Relaxed structures: P-3m1 Sc2C(0001) on P63/mmc TaS2(0001)

1 cell of Sc2C(0001) on 1 of TaS2(0001), with [1-210] along [11-20]; the film is strained by +0.0% and +0.0% in the plane and +0.3% along its normal. The learned potential PET-MAD placed the film on the substrate, for up to three pairs of terminations. DFT then relaxed up to 6 Å on each side of the interface, with the rest of the substrate held and the rest of the film rigid, and the same atoms of each slab alone.

The interface (3 C, 4 S, 6 Sc and 2 Ta atoms), relaxed in r2SCAN+rVV10:
15
Lattice="3.322 0 0 -1.661 2.8769 0 0 0 38.4" pbc="T T F"
S -0.005 1.924 7.002
Ta -0.003 0.008 8.562
S -0.001 1.929 10.107
S 1.647 0.959 13.058
Ta 1.647 2.877 14.583
S 1.647 0.958 16.207
Sc 1.647 2.875 18.079
C -0.017 1.918 19.287
Sc 1.643 0.959 20.53
Sc -0.027 1.923 23.539
C 1.635 0.964 24.776
Sc 3.296 0.004 26.008
Sc -0.009 1.931 29.025
C 1.65 0.971 30.296
Sc 3.313 0.013 31.458

The slab of P63/mmc TaS2(0001) alone (4 S and 2 Ta atoms), relaxed in r2SCAN+rVV10:
6
Lattice="3.322 0 0 -1.661 2.8769 0 0 0 22.4" pbc="T T F"
S -0.005 1.924 6.611
Ta -0.003 0.008 8.17
S -0.001 1.929 9.716
S 1.652 0.972 12.685
Ta 0.002 0.007 14.234
S 1.651 0.973 15.791

The strained slab of P-3m1 Sc2C(0001) alone (3 C and 6 Sc atoms), relaxed in r2SCAN+rVV10:
9
Lattice="3.322 0 0 -1.661 2.8769 0 0 0 26.88" pbc="T T F"
Sc 3.294 0.006 6.797
C -0.023 1.921 7.894
Sc 1.636 0.963 9.223
Sc -0.025 1.92 12.191
C 1.637 0.961 13.428
Sc 3.297 0.002 14.66
Sc -0.007 1.929 17.677
C 1.652 0.968 18.948
Sc 3.315 0.01 20.11
